Relaxed structures from a DFT study of interstitial C near the interface of SiO2 on 4H-SiC(11-20)

They can include metastable forms and reference structures, such as a clean host or a free molecule. Learned potentials proposed many of the starting structures, and made any amorphous part.

A periodic cell (C81H4O57Si106, charge -2), relaxed in r2SCAN:
248
Lattice="10.6618 0 0 0 10.0772 0 0.455 0.5969 26.1351" pbc="T T T"
C 8.098 2.121 0.52
Si 2.796 0.164 0.632
C 2.82 2.087 0.591
C 6.401 9.534 0.608
Si 8.109 0.216 0.716
Si 4.565 5.196 0.731
C 4.537 7.083 0.665
C 10.035 7.231 0.74
Si 6.326 7.639 0.673
C 1.074 9.522 0.748
Si 1.02 2.645 0.786
Si 6.323 2.73 0.78
C 0.927 4.54 0.777
C 6.33 4.603 0.82
Si 9.913 5.359 0.793
Si 1.162 7.677 0.894
Si 9.02 2.735 2.145
Si 5.439 0.148 2.16
Si 0.123 0.178 2.225
Si 3.694 2.675 2.199
C 3.677 4.558 2.242
C 7.255 7.115 2.22
Si 9.03 7.779 2.242
C 3.667 9.621 2.193
C 9.007 9.665 2.224
C 5.461 2.04 2.262
C 0.119 2.059 2.266
C 9.023 4.625 2.268
Si 1.902 5.167 2.296
Si 7.244 5.232 2.317
Si 3.71 7.724 2.263
C 1.966 7.039 2.374
C 2.796 2.061 3.748
C 8.137 2.091 3.723
C 6.347 9.623 3.727
Si 2.795 0.169 3.751
Si 8.12 0.199 3.768
Si 1.015 2.683 3.803
Si 6.352 2.687 3.791
C 1.011 4.564 3.821
C 6.346 4.577 3.813
Si 4.572 5.204 3.789
Si 9.902 5.219 3.814
C 4.593 7.103 3.782
C 9.896 7.119 3.785
Si 1.019 7.726 3.834
Si 6.361 7.742 3.766
C 1.02 9.613 3.762
Si 0.13 0.166 5.314
Si 5.462 0.173 5.296
C 0.133 2.059 5.331
C 5.468 2.063 5.321
Si 3.69 2.686 5.302
Si 9.019 2.697 5.303
C 3.687 4.575 5.321
C 9.014 4.583 5.335
Si 1.91 5.207 5.348
Si 7.236 5.211 5.341
C 7.232 7.109 5.312
Si 3.681 7.729 5.317
Si 9.007 7.74 5.324
C 3.683 9.616 5.298
C 9.009 9.628 5.302
C 1.903 7.1 5.352
Si 2.8 0.17 6.848
Si 8.123 0.17 6.848
C 2.801 2.063 6.844
C 8.129 2.064 6.845
C 4.566 7.103 6.848
C 6.347 9.616 6.839
Si 1.021 2.689 6.873
Si 6.352 2.688 6.864
C 1.024 4.576 6.875
C 6.349 4.576 6.873
Si 4.572 5.209 6.863
Si 9.909 5.207 6.867
C 9.894 7.106 6.859
Si 1.011 7.73 6.874
Si 6.345 7.731 6.851
C 1.016 9.617 6.858
C 5.465 2.06 8.404
C 10.793 2.064 8.415
Si 3.685 2.686 8.393
Si 9.018 2.689 8.391
C 3.687 4.573 8.4
C 9.021 4.577 8.4
Si 1.912 5.204 8.409
Si 7.242 5.208 8.408
C 1.9 7.102 8.406
C 7.231 7.103 8.387
Si 3.679 7.727 8.386
Si 9.007 7.729 8.394
C 3.681 9.613 8.389
C 9.011 9.617 8.393
Si 5.459 10.244 8.384
Si 10.789 10.25 8.405
C 2.79 2.053 9.924
C 8.128 2.063 9.937
C 6.361 4.571 9.942
Si 4.582 5.195 9.935
Si 9.908 5.208 9.932
C 4.572 7.093 9.909
C 9.906 7.102 9.93
Si 1.02 7.729 9.94
Si 6.349 7.725 9.921
C 1.011 9.618 9.946
C 6.341 9.614 9.932
Si 2.789 10.237 9.933
Si 8.124 10.247 9.93
Si 1.019 2.687 9.961
Si 6.347 2.686 9.951
C 1.025 4.575 9.955
Si 3.678 2.678 11.449
C 7.266 7.092 11.446
Si 3.69 7.714 11.434
C 5.451 2.06 11.497
C 10.785 2.076 11.533
Si 9.007 2.687 11.482
C 3.692 4.56 11.474
C 9.03 4.572 11.471
Si 1.924 5.208 11.492
Si 7.25 5.194 11.47
C 1.913 7.102 11.473
Si 9.035 7.732 11.467
C 3.673 9.602 11.48
C 9.006 9.619 11.471
Si 5.441 10.245 11.473
Si 10.784 10.257 11.483
C 4.639 7.037 12.907
C 2.766 2.042 12.963
C 8.079 2.038 13.016
C 6.361 4.554 13.035
Si 4.581 5.166 13.013
Si 9.943 5.222 12.979
C 9.94 7.109 13.015
Si 1.06 7.747 13.018
Si 6.38 7.729 12.951
C 0.998 9.623 13.031
C 6.314 9.608 12.998
Si 2.772 10.237 13.018
Si 8.083 10.215 13.005
Si 1.029 2.725 13.089
Si 6.318 2.669 13.066
C 1.072 4.619 13.064
Si 8.978 2.73 14.45
Si 3.844 7.672 14.403
Si 3.597 2.62 14.496
C 9.028 4.609 14.495
Si 7.271 5.28 14.504
C 7.253 7.136 14.504
C 2.058 7.211 14.545
Si 9.008 7.696 14.533
C 3.719 9.513 14.506
C 8.985 9.552 14.494
Si 10.695 10.215 14.53
C 5.402 1.985 14.61
C 10.72 2.034 14.611
C 3.706 4.529 14.609
Si 1.975 5.33 14.592
Si 5.46 10.193 14.577
H 8.494 9.928 15.399
H 2.864 2.122 15.679
O 4.745 7.228 15.74
O 0.951 5.06 15.837
O 6.202 9.415 15.83
O 3.069 9.458 15.848
O 6.421 4.995 15.88
Si 10.005 5.314 15.922
O 9.687 6.924 15.87
O 0.563 9.477 15.895
O 8.448 2.348 15.979
O 0.335 2.419 16.031
C 5.444 2.577 16.026
Si 6.286 7.782 15.967
Si 1.776 8.405 15.972
Si 4.909 4.39 16.052
O 5.713 1.946 17.04
Si 9.675 2.81 16.957
O 9.598 4.43 17.239
O 6.92 7.454 17.439
O 1.633 7.599 17.363
O 4.3 4.823 17.488
O 9.665 2.075 18.366
Si 7.145 8.112 18.91
Si 4.518 4.366 19.012
Si 1.705 7.816 18.954
O 8.586 8.871 18.972
O 3.268 8.116 19.224
O 5.845 9.046 19.152
O 3.866 2.938 19.306
O 6.089 4.337 19.368
O 0.599 8.938 19.354
O 3.78 10.513 19.613
Si 9.29 2.121 19.929
O 1.393 6.502 19.862
Si 4.398 9.068 19.857
O 3.779 5.416 19.976
Si 9.803 9.215 20.006
Si 3.281 1.793 20.247
O 7.742 2.468 20.172
O 7.187 7.083 20.151
O 1.677 1.959 20.277
O 9.643 0.663 20.484
Si 6.847 3.711 20.652
O 10.151 3.209 20.755
Si 2.454 5.737 20.831
Si 0.978 2.978 21.322
O 7.716 4.876 21.34
O 1.745 4.401 21.385
O 9.711 8.395 21.387
O 4.56 8.674 21.418
Si 7.151 6.362 21.597
O 3.699 1.818 21.807
O 5.776 3.273 21.755
O 2.976 6.647 22.073
O 5.629 6.383 22.163
Si 4.385 7.397 22.4
Si 4.987 2.225 22.675
O 8.087 7.014 22.74
O 1.005 2.31 22.803
Si 8.974 8.361 22.822
O 5.904 0.945 22.963
O 7.987 9.6 23.107
Si 7.191 0.681 23.915
O 8.077 2.046 23.915
O 4.41 7.917 23.92
O 4.531 2.905 24.05
O 10.117 8.283 23.967
O 10.04 3.784 24.056
Si 0.857 3.144 24.182
O 2.228 4.026 24.338
O 7.591 4.575 24.434
Si 8.639 3.314 24.759
Si 3.637 3.672 25.142
Si 3.954 8.36 25.398
Si 10.289 8.984 25.413
O 6.472 10.481 25.36
O 4.317 5.105 25.531
Si 7.758 5.803 25.518
O 7.433 7.424 25.468
O 0.959 9.954 25.512
O 3.861 9.998 25.48
O 9.135 10.122 25.516
O 0.762 2.46 25.645
H 6.014 2.898 25.743
O 9.371 5.66 25.684
O 2.462 7.748 25.705
H 1.911 5.535 26.044

A periodic cell (C81H4O57Si106, charge -2), relaxed in r2SCAN:
248
Lattice="10.6618 0 0 0 10.0772 0 0.455 0.5969 26.1351" pbc="T T T"
C 8.109 2.116 0.513
Si 2.807 0.156 0.619
C 2.832 2.08 0.578
C 6.415 9.526 0.602
Si 8.12 0.212 0.71
Si 4.574 5.189 0.72
C 4.547 7.077 0.655
C 10.046 7.226 0.741
Si 6.336 7.632 0.664
C 1.085 9.517 0.743
Si 1.029 2.639 0.768
Si 6.335 2.726 0.768
C 0.938 4.535 0.766
C 6.341 4.598 0.81
Si 9.924 5.355 0.783
Si 1.171 7.673 0.89
Si 9.028 2.733 2.133
Si 5.449 0.146 2.153
Si 0.132 0.177 2.216
Si 3.702 2.672 2.186
C 3.686 4.554 2.234
C 7.264 7.112 2.215
Si 9.04 7.777 2.236
C 3.677 9.618 2.186
C 9.016 9.663 2.221
C 5.468 2.038 2.252
C 0.127 2.058 2.254
C 9.033 4.623 2.259
Si 1.912 5.165 2.285
Si 7.253 5.228 2.307
Si 3.721 7.719 2.252
C 1.978 7.037 2.37
Si 2.804 0.171 3.74
C 2.803 2.061 3.737
C 8.143 2.092 3.714
C 6.357 9.623 3.721
Si 8.128 0.2 3.762
Si 1.021 2.684 3.792
Si 6.359 2.687 3.781
C 1.02 4.565 3.812
C 6.355 4.577 3.806
Si 4.581 5.203 3.782
Si 9.911 5.218 3.804
C 4.604 7.103 3.775
C 9.906 7.118 3.779
Si 1.029 7.725 3.826
Si 6.372 7.741 3.76
C 1.029 9.613 3.754
Si 0.137 0.168 5.306
Si 5.471 0.176 5.285
C 0.137 2.061 5.319
C 5.473 2.066 5.313
Si 3.694 2.688 5.292
Si 9.024 2.7 5.294
C 3.695 4.578 5.315
C 9.021 4.586 5.327
Si 1.917 5.208 5.339
Si 7.244 5.214 5.334
C 1.914 7.103 5.345
C 7.244 7.112 5.307
Si 3.692 7.73 5.31
Si 9.019 7.741 5.315
C 3.691 9.618 5.289
C 9.017 9.63 5.296
Si 2.803 0.173 6.84
Si 8.131 0.18 6.837
C 2.804 2.067 6.833
C 8.134 2.072 6.836
C 4.577 7.107 6.842
Si 6.353 7.735 6.846
C 1.024 9.621 6.849
C 6.354 9.622 6.831
Si 1.024 2.694 6.861
Si 6.358 2.693 6.857
C 1.03 4.581 6.867
C 6.359 4.583 6.868
Si 4.581 5.213 6.856
Si 9.915 5.212 6.863
C 9.904 7.111 6.852
Si 1.022 7.734 6.866
C 5.467 2.068 8.394
C 10.796 2.073 8.403
Si 3.687 2.693 8.381
Si 9.022 2.7 8.385
C 3.693 4.58 8.393
C 9.031 4.587 8.396
Si 1.916 5.211 8.405
Si 7.252 5.214 8.404
C 1.911 7.109 8.399
C 7.242 7.11 8.381
Si 3.69 7.732 8.378
Si 9.018 7.737 8.388
C 3.688 9.62 8.381
C 9.016 9.626 8.382
Si 5.464 10.25 8.38
Si 10.796 10.259 8.392
C 2.795 2.064 9.91
C 8.129 2.076 9.928
Si 6.351 2.697 9.942
C 1.034 4.585 9.95
C 6.366 4.584 9.941
Si 4.587 5.206 9.933
Si 9.918 5.219 9.933
C 4.583 7.103 9.905
C 9.916 7.114 9.918
Si 1.028 7.737 9.934
Si 6.36 7.737 9.915
C 1.017 9.627 9.932
C 6.348 9.626 9.925
Si 2.795 10.25 9.921
Si 8.128 10.258 9.921
Si 1.021 2.698 9.951
Si 3.676 2.688 11.44
C 7.273 7.114 11.445
Si 3.699 7.72 11.435
C 5.454 2.076 11.491
C 10.781 2.089 11.512
Si 9.01 2.706 11.474
C 3.7 4.57 11.473
C 9.039 4.591 11.473
Si 1.928 5.217 11.493
Si 7.262 5.215 11.473
C 1.924 7.11 11.464
Si 9.046 7.745 11.456
C 3.68 9.61 11.466
C 9.008 9.634 11.457
Si 5.445 10.262 11.465
Si 10.785 10.268 11.474
C 2.741 2.042 12.923
C 4.646 7.046 12.91
C 8.094 2.072 13.009
C 6.383 4.583 13.039
Si 4.596 5.169 13.019
Si 9.947 5.229 13.007
C 9.945 7.119 12.994
Si 1.067 7.748 13.013
Si 6.384 7.748 12.959
C 1.002 9.624 13.011
C 6.31 9.64 12.999
Si 2.767 10.241 13
Si 8.087 10.254 12.988
Si 1.019 2.737 13.072
Si 6.342 2.701 13.051
C 1.081 4.631 13.067
Si 3.568 2.602 14.448
Si 3.85 7.686 14.408
Si 8.992 2.746 14.474
Si 7.297 5.306 14.524
C 2.066 7.213 14.543
C 7.266 7.17 14.507
Si 9.021 7.74 14.502
C 3.721 9.529 14.496
C 8.988 9.584 14.457
Si 10.699 10.236 14.503
C 5.36 2.047 14.577
C 10.734 2.044 14.585
C 3.723 4.505 14.604
C 9.048 4.631 14.552
Si 1.976 5.324 14.621
Si 5.453 10.229 14.59
H 8.502 9.952 15.367
H 2.879 2.089 15.647
O 4.757 7.266 15.744
O 9.757 7.047 15.815
O 3.067 9.473 15.831
O 5.482 2.703 15.894
O 6.421 5.029 15.881
O 0.95 5.062 15.863
O 0.57 9.505 15.866
O 6.196 9.466 15.853
O 8.468 2.241 15.961
O 0.356 2.398 16.014
Si 4.983 4.291 15.998
Si 10.008 5.423 16.015
Si 6.297 7.817 15.975
Si 1.769 8.421 15.961
Si 9.691 2.684 16.994
O 4.342 4.613 17.438
O 6.941 7.464 17.431
O 1.636 7.626 17.357
C 9.5 4.483 17.502
O 9.621 1.813 18.348
O 8.959 4.749 18.609
Si 7.173 8.07 18.926
Si 4.547 4.273 18.993
Si 1.719 7.792 18.954
O 8.613 8.821 18.998
O 5.868 9.017 19.15
O 3.297 8.044 19.218
O 3.952 2.823 19.299
O 6.112 4.292 19.352
O 0.63 8.916 19.389
O 3.775 10.432 19.633
O 1.401 6.464 19.837
Si 9.282 2.043 19.909
O 3.76 5.331 19.905
Si 4.422 8.999 19.858
Si 9.825 9.176 20.035
O 7.734 2.379 20.194
O 7.163 7.055 20.176
Si 3.306 1.725 20.258
O 1.708 1.914 20.265
O 9.644 0.608 20.552
Si 6.891 3.674 20.628
O 10.163 3.132 20.716
Si 2.458 5.679 20.789
Si 0.98 2.929 21.294
O 1.744 4.355 21.359
O 7.734 4.83 21.361
O 9.729 8.329 21.402
O 4.593 8.605 21.416
Si 7.165 6.311 21.609
O 5.788 3.248 21.723
O 3.716 1.772 21.819
O 3.001 6.576 22.034
O 5.643 6.315 22.189
Si 4.399 7.33 22.394
Si 5.013 2.211 22.66
O 1.013 2.284 22.791
O 8.087 6.978 22.76
Si 8.982 8.32 22.827
O 5.924 0.929 22.963
O 8 9.566 23.119
Si 7.211 0.661 23.908
O 8.099 2.025 23.913
O 4.396 7.874 23.91
O 4.555 2.9 24.035
O 10.054 3.776 24.047
O 10.125 8.256 23.977
Si 0.869 3.128 24.16
O 2.241 4.012 24.323
O 7.602 4.559 24.432
Si 8.655 3.301 24.745
Si 3.652 3.662 25.121
Si 3.958 8.343 25.384
Si 10.3 8.974 25.41
O 6.485 10.477 25.36
O 4.325 5.095 25.524
Si 7.77 5.795 25.505
O 7.445 7.418 25.464
O 0.969 9.946 25.509
O 3.87 9.983 25.471
O 9.149 10.113 25.516
O 0.773 2.452 25.631
H 6.024 2.891 25.734
O 9.382 5.658 25.674
O 2.468 7.738 25.704
H 1.92 5.529 26.032

A periodic cell (C81H4O57Si106, charge -1, net moment 1 μB), relaxed in r2SCAN:
248
Lattice="10.6618 0 0 0 10.0772 0 0.455 0.5969 26.1351" pbc="T T T"
C 8.095 2.122 0.524
Si 2.795 0.167 0.631
C 2.817 2.089 0.591
C 6.407 9.531 0.615
Si 8.11 0.219 0.717
Si 4.564 5.198 0.728
C 4.542 7.087 0.665
C 10.04 7.231 0.741
Si 6.332 7.635 0.67
Si 1.014 2.644 0.78
Si 6.321 2.732 0.777
C 0.925 4.54 0.78
C 6.329 4.604 0.82
Si 9.912 5.36 0.79
C 1.076 9.522 0.755
Si 1.165 7.678 0.892
Si 9.016 2.736 2.143
Si 0.12 0.179 2.228
Si 5.439 0.153 2.165
Si 3.691 2.677 2.196
C 3.677 4.56 2.244
C 7.26 7.115 2.223
Si 9.036 7.779 2.24
C 3.666 9.623 2.199
C 9.006 9.666 2.229
C 5.456 2.044 2.263
C 0.114 2.062 2.267
C 9.021 4.627 2.27
Si 1.903 5.169 2.295
Si 7.242 5.232 2.314
Si 3.711 7.722 2.26
C 1.971 7.04 2.375
C 2.79 2.064 3.747
C 8.13 2.093 3.724
C 6.349 9.622 3.728
Si 2.794 0.172 3.754
Si 8.12 0.2 3.766
Si 1.009 2.685 3.802
Si 6.347 2.688 3.791
C 1.01 4.566 3.822
C 6.344 4.578 3.815
Si 4.572 5.204 3.789
Si 9.903 5.219 3.813
C 4.599 7.104 3.782
C 9.903 7.12 3.786
Si 1.025 7.725 3.831
Si 6.368 7.739 3.768
C 1.02 9.614 3.766
Si 0.128 0.169 5.315
Si 5.46 0.172 5.294
C 0.127 2.061 5.332
C 5.462 2.063 5.321
Si 3.683 2.686 5.301
Si 9.013 2.697 5.301
C 3.684 4.576 5.322
C 9.013 4.583 5.335
Si 1.908 5.207 5.347
Si 7.236 5.21 5.341
C 7.241 7.108 5.314
Si 3.688 7.728 5.317
Si 9.013 7.739 5.323
C 3.683 9.616 5.299
C 9.008 9.628 5.304
C 1.91 7.102 5.352
Si 2.797 0.17 6.847
Si 8.123 0.172 6.847
C 2.795 2.063 6.844
C 8.124 2.066 6.845
C 4.574 7.103 6.848
C 6.347 9.617 6.838
Si 1.016 2.689 6.873
Si 6.347 2.688 6.863
C 1.021 4.576 6.877
C 6.348 4.577 6.873
Si 4.572 5.208 6.863
Si 9.907 5.208 6.867
C 9.902 7.106 6.859
Si 1.018 7.729 6.875
Si 6.35 7.73 6.851
C 1.016 9.617 6.857
C 5.46 2.061 8.403
C 10.788 2.065 8.415
Si 3.68 2.686 8.391
Si 9.014 2.689 8.392
C 3.686 4.573 8.399
C 9.018 4.577 8.399
Si 1.911 5.205 8.41
Si 7.241 5.208 8.406
C 1.908 7.102 8.406
C 7.239 7.102 8.386
Si 3.685 7.726 8.385
Si 9.014 7.729 8.394
C 3.681 9.613 8.388
C 9.011 9.617 8.39
Si 5.458 10.244 8.384
Si 10.788 10.25 8.402
C 2.787 2.054 9.923
C 8.123 2.062 9.936
C 6.358 4.571 9.941
Si 4.581 5.197 9.935
Si 9.909 5.207 9.932
C 4.58 7.094 9.909
C 9.913 7.101 9.929
Si 1.025 7.728 9.94
Si 6.356 7.724 9.921
C 1.011 9.618 9.943
C 6.342 9.614 9.928
Si 2.789 10.239 9.931
Si 8.123 10.245 9.928
Si 1.014 2.688 9.962
Si 6.343 2.685 9.95
C 1.024 4.575 9.954
C 7.272 7.092 11.447
Si 3.695 7.713 11.436
C 5.447 2.06 11.496
C 10.78 2.076 11.532
Si 3.675 2.678 11.45
Si 9.003 2.686 11.48
C 3.691 4.56 11.474
C 9.029 4.572 11.468
Si 1.924 5.208 11.49
Si 7.25 5.195 11.47
C 1.919 7.102 11.472
Si 9.041 7.73 11.467
C 3.674 9.602 11.475
C 9.007 9.617 11.466
Si 5.442 10.245 11.469
Si 10.783 10.256 11.484
C 4.642 7.036 12.907
C 2.763 2.04 12.96
C 8.076 2.037 13.014
C 6.363 4.555 13.03
Si 4.585 5.165 13.013
Si 9.942 5.223 12.979
C 9.945 7.108 13.014
Si 1.064 7.746 13.02
Si 6.383 7.725 12.956
C 0.999 9.622 13.026
C 6.314 9.607 12.992
Si 2.771 10.234 13.015
Si 8.084 10.215 13
Si 1.027 2.724 13.087
Si 6.317 2.67 13.065
C 1.072 4.619 13.061
Si 3.849 7.671 14.407
Si 3.595 2.622 14.488
Si 8.975 2.726 14.451
C 9.028 4.605 14.492
Si 7.273 5.277 14.503
C 7.256 7.134 14.507
C 2.062 7.21 14.546
Si 9.011 7.693 14.536
C 3.721 9.513 14.503
C 8.985 9.549 14.487
Si 10.695 10.213 14.528
C 5.404 1.987 14.61
C 10.719 2.032 14.606
C 3.705 4.53 14.605
Si 1.972 5.332 14.596
Si 5.463 10.191 14.576
H 8.493 9.927 15.39
H 2.869 2.125 15.677
O 4.751 7.227 15.741
O 0.951 5.056 15.836
O 6.207 9.417 15.826
O 3.068 9.462 15.839
O 6.421 4.968 15.869
Si 10.005 5.31 15.926
O 9.69 6.92 15.869
O 0.564 9.474 15.887
O 8.447 2.341 15.976
O 0.334 2.421 16.02
C 5.44 2.57 16.032
Si 6.291 7.784 15.974
Si 1.779 8.405 15.977
Si 4.901 4.395 16.059
O 5.727 1.945 17.036
Si 9.676 2.803 16.958
O 9.595 4.423 17.236
O 6.926 7.451 17.439
O 1.635 7.601 17.365
O 4.295 4.83 17.491
O 9.675 2.065 18.362
Si 7.147 8.111 18.915
Si 4.513 4.373 19.019
Si 1.703 7.821 18.96
O 8.587 8.87 18.971
O 5.844 9.044 19.143
O 3.266 8.124 19.223
O 3.859 2.944 19.3
O 6.084 4.34 19.368
O 0.596 8.941 19.354
O 3.792 10.52 19.614
Si 9.292 2.121 19.926
O 1.392 6.507 19.866
Si 4.401 9.071 19.856
O 3.777 5.425 19.981
Si 9.801 9.216 20.007
Si 3.281 1.797 20.245
O 7.744 2.473 20.153
O 7.185 7.086 20.157
O 1.676 1.958 20.275
O 9.639 0.664 20.486
Si 6.85 3.711 20.647
O 10.151 3.211 20.751
Si 2.45 5.741 20.837
Si 0.977 2.979 21.318
O 7.717 4.875 21.339
O 1.746 4.401 21.388
O 9.704 8.398 21.39
O 4.567 8.672 21.416
Si 7.152 6.359 21.601
O 3.695 1.828 21.807
O 5.789 3.261 21.755
O 2.976 6.65 22.079
O 5.631 6.38 22.169
Si 4.388 7.396 22.398
Si 4.985 2.225 22.674
O 8.089 7.008 22.747
O 1.002 2.31 22.801
Si 8.971 8.358 22.824
O 5.888 0.937 22.98
O 7.978 9.591 23.125
Si 7.18 0.675 23.921
O 8.067 2.038 23.925
O 4.417 7.922 23.919
O 4.531 2.912 24.049
O 10.119 8.286 23.968
O 10.034 3.781 24.057
Si 0.851 3.142 24.178
O 2.22 4.028 24.344
O 7.585 4.571 24.438
Si 8.634 3.311 24.754
Si 3.632 3.676 25.136
Si 3.958 8.363 25.393
Si 10.293 8.985 25.411
O 6.468 10.479 25.376
O 4.311 5.106 25.536
Si 7.759 5.802 25.513
O 7.438 7.425 25.47
O 0.961 9.958 25.523
O 3.864 10.002 25.487
O 9.14 10.122 25.525
O 0.755 2.459 25.645
H 6.009 2.894 25.745
O 9.37 5.66 25.685
O 2.468 7.751 25.706
H 1.909 5.535 26.046

A periodic cell (C81H4O57Si106, charge -1, net moment 1 μB), relaxed in r2SCAN:
248
Lattice="10.6618 0 0 0 10.0772 0 0.455 0.5969 26.1351" pbc="T T T"
C 8.107 2.117 0.519
Si 2.807 0.159 0.614
C 2.83 2.082 0.577
C 6.42 9.524 0.61
Si 8.121 0.216 0.709
Si 4.574 5.193 0.715
C 4.552 7.082 0.656
C 10.051 7.226 0.741
Si 6.344 7.629 0.659
Si 1.024 2.638 0.759
Si 6.335 2.729 0.763
C 0.936 4.535 0.771
C 6.34 4.601 0.809
Si 9.923 5.357 0.779
C 1.087 9.518 0.75
Si 1.175 7.674 0.886
Si 9.024 2.734 2.131
Si 0.128 0.177 2.219
Si 5.451 0.155 2.157
Si 3.7 2.673 2.179
C 3.687 4.557 2.235
C 7.271 7.113 2.218
Si 3.721 7.718 2.247
Si 9.048 7.777 2.232
C 3.677 9.622 2.19
C 9.016 9.664 2.225
C 5.465 2.044 2.253
C 0.124 2.061 2.254
C 9.03 4.625 2.262
Si 1.914 5.167 2.283
Si 7.251 5.229 2.303
C 1.984 7.038 2.369
Si 2.804 0.173 3.745
C 2.798 2.065 3.735
C 8.137 2.094 3.716
C 6.359 9.622 3.721
Si 8.13 0.201 3.757
Si 1.016 2.686 3.79
Si 6.354 2.688 3.78
C 1.02 4.568 3.813
C 6.352 4.578 3.808
Si 4.58 5.204 3.78
Si 9.912 5.218 3.803
C 4.613 7.105 3.772
C 9.916 7.121 3.78
Si 1.038 7.725 3.822
Si 6.381 7.738 3.763
C 1.03 9.615 3.759
Si 0.137 0.174 5.307
Si 5.468 0.174 5.284
C 0.132 2.065 5.32
C 5.468 2.067 5.312
Si 3.688 2.689 5.291
Si 9.02 2.7 5.291
C 3.691 4.58 5.315
C 9.022 4.587 5.328
Si 1.915 5.208 5.338
Si 7.245 5.214 5.335
C 1.923 7.105 5.345
C 7.254 7.111 5.308
Si 3.701 7.73 5.309
Si 9.026 7.74 5.316
C 3.691 9.619 5.289
C 9.016 9.632 5.296
Si 2.802 0.174 6.838
Si 8.131 0.18 6.841
C 2.8 2.069 6.831
C 8.13 2.074 6.835
C 4.586 7.107 6.841
Si 6.361 7.734 6.845
C 1.024 9.622 6.847
C 6.354 9.623 6.83
Si 1.021 2.694 6.863
Si 6.353 2.694 6.857
C 1.027 4.582 6.869
C 6.357 4.583 6.866
Si 4.581 5.212 6.857
Si 9.913 5.215 6.864
C 9.915 7.113 6.851
Si 1.031 7.734 6.87
C 5.464 2.071 8.393
C 10.793 2.073 8.403
Si 3.685 2.693 8.38
Si 9.017 2.699 8.389
C 3.693 4.581 8.392
C 9.026 4.587 8.395
Si 1.917 5.213 8.409
Si 7.25 5.215 8.403
C 1.92 7.11 8.399
C 7.251 7.111 8.38
Si 3.697 7.731 8.38
Si 9.027 7.737 8.389
C 3.688 9.62 8.377
C 9.017 9.626 8.378
Si 5.464 10.253 8.381
Si 10.794 10.257 8.392
C 2.792 2.066 9.906
C 8.125 2.076 9.925
Si 6.349 2.696 9.944
C 1.033 4.585 9.947
C 6.363 4.584 9.94
Si 4.586 5.21 9.936
Si 9.918 5.217 9.936
C 4.592 7.105 9.903
C 9.923 7.113 9.918
Si 1.033 7.737 9.937
Si 6.367 7.735 9.92
C 1.016 9.629 9.93
C 6.349 9.626 9.919
Si 2.795 10.25 9.923
Si 8.127 10.258 9.921
Si 1.016 2.698 9.955
Si 3.673 2.688 11.444
C 7.279 7.114 11.445
Si 3.705 7.719 11.438
C 5.451 2.076 11.486
C 10.778 2.09 11.511
Si 9.007 2.706 11.474
C 3.698 4.57 11.47
C 9.038 4.591 11.469
Si 1.928 5.217 11.493
Si 7.261 5.215 11.479
C 1.931 7.111 11.463
Si 9.052 7.743 11.461
C 3.681 9.61 11.459
C 9.008 9.633 11.452
Si 5.446 10.261 11.464
Si 10.785 10.268 11.478
C 2.74 2.042 12.919
C 4.649 7.045 12.909
C 8.093 2.071 13.002
C 6.382 4.583 13.034
Si 4.597 5.167 13.022
Si 9.945 5.233 13.013
C 9.951 7.121 12.993
Si 1.071 7.747 13.018
Si 6.386 7.747 12.964
C 1.002 9.623 13.006
C 6.308 9.64 12.993
Si 2.766 10.24 12.999
Si 8.086 10.253 12.989
Si 1.02 2.735 13.072
Si 6.341 2.701 13.051
C 1.079 4.63 13.06
Si 3.568 2.601 14.449
Si 3.853 7.685 14.412
Si 8.988 2.745 14.475
C 9.047 4.629 14.543
Si 7.301 5.306 14.524
C 2.07 7.212 14.542
C 7.269 7.17 14.506
Si 9.026 7.736 14.51
C 3.722 9.528 14.492
C 8.989 9.582 14.452
Si 10.698 10.236 14.505
C 5.359 2.047 14.575
C 10.733 2.043 14.579
C 3.718 4.504 14.601
Si 1.971 5.327 14.627
Si 5.452 10.227 14.594
H 8.503 9.954 15.361
H 2.872 2.079 15.639
O 4.761 7.265 15.741
O 9.76 7.041 15.816
O 3.065 9.473 15.822
O 6.201 9.464 15.847
O 5.472 2.702 15.888
O 6.418 5.026 15.872
O 0.942 5.06 15.852
O 0.571 9.501 15.859
O 8.465 2.235 15.951
O 0.349 2.404 15.997
Si 4.98 4.292 16.003
Si 9.998 5.413 16.044
Si 6.302 7.815 15.981
Si 1.769 8.417 15.967
Si 9.685 2.697 16.995
O 4.339 4.615 17.437
O 6.946 7.459 17.43
O 1.638 7.623 17.358
C 9.498 4.473 17.515
O 9.621 1.802 18.334
O 8.938 4.712 18.637
Si 7.176 8.066 18.928
Si 4.543 4.277 18.997
Si 1.716 7.793 18.96
O 8.614 8.82 18.993
O 5.868 9.009 19.142
O 3.295 8.048 19.216
O 3.948 2.827 19.297
O 6.106 4.3 19.355
O 0.628 8.919 19.386
O 3.785 10.435 19.638
O 1.398 6.47 19.848
Si 9.281 2.05 19.893
O 3.755 5.336 19.905
Si 4.424 8.998 19.856
Si 9.823 9.185 20.029
O 7.731 2.374 20.185
O 7.167 7.058 20.184
Si 3.305 1.727 20.256
O 1.707 1.91 20.263
O 9.641 0.616 20.544
Si 6.899 3.675 20.619
O 10.161 3.131 20.714
Si 2.455 5.679 20.794
Si 0.977 2.927 21.286
O 1.745 4.352 21.365
O 7.738 4.826 21.366
O 9.723 8.341 21.402
O 4.598 8.601 21.414
Si 7.171 6.306 21.611
O 5.802 3.241 21.724
O 3.712 1.781 21.82
O 3.006 6.57 22.043
O 5.652 6.312 22.2
Si 4.404 7.325 22.388
Si 5.012 2.215 22.653
O 1.01 2.282 22.789
O 8.095 6.97 22.768
Si 8.98 8.319 22.824
O 5.907 0.924 22.981
O 7.991 9.555 23.141
Si 7.197 0.654 23.912
O 8.089 2.014 23.929
O 4.404 7.876 23.909
O 4.557 2.907 24.035
O 10.128 8.26 23.977
O 10.048 3.775 24.051
Si 0.864 3.126 24.152
O 2.232 4.015 24.332
O 7.595 4.553 24.438
Si 8.65 3.297 24.739
Si 3.648 3.666 25.111
Si 3.964 8.346 25.374
Si 10.305 8.975 25.404
O 6.479 10.472 25.376
O 4.319 5.097 25.529
Si 7.771 5.795 25.497
O 7.45 7.42 25.466
O 0.974 9.95 25.522
O 3.873 9.986 25.477
O 9.156 10.114 25.528
O 0.767 2.45 25.629
H 6.019 2.883 25.737
O 9.381 5.658 25.676
O 2.475 7.741 25.706
H 1.917 5.529 26.035
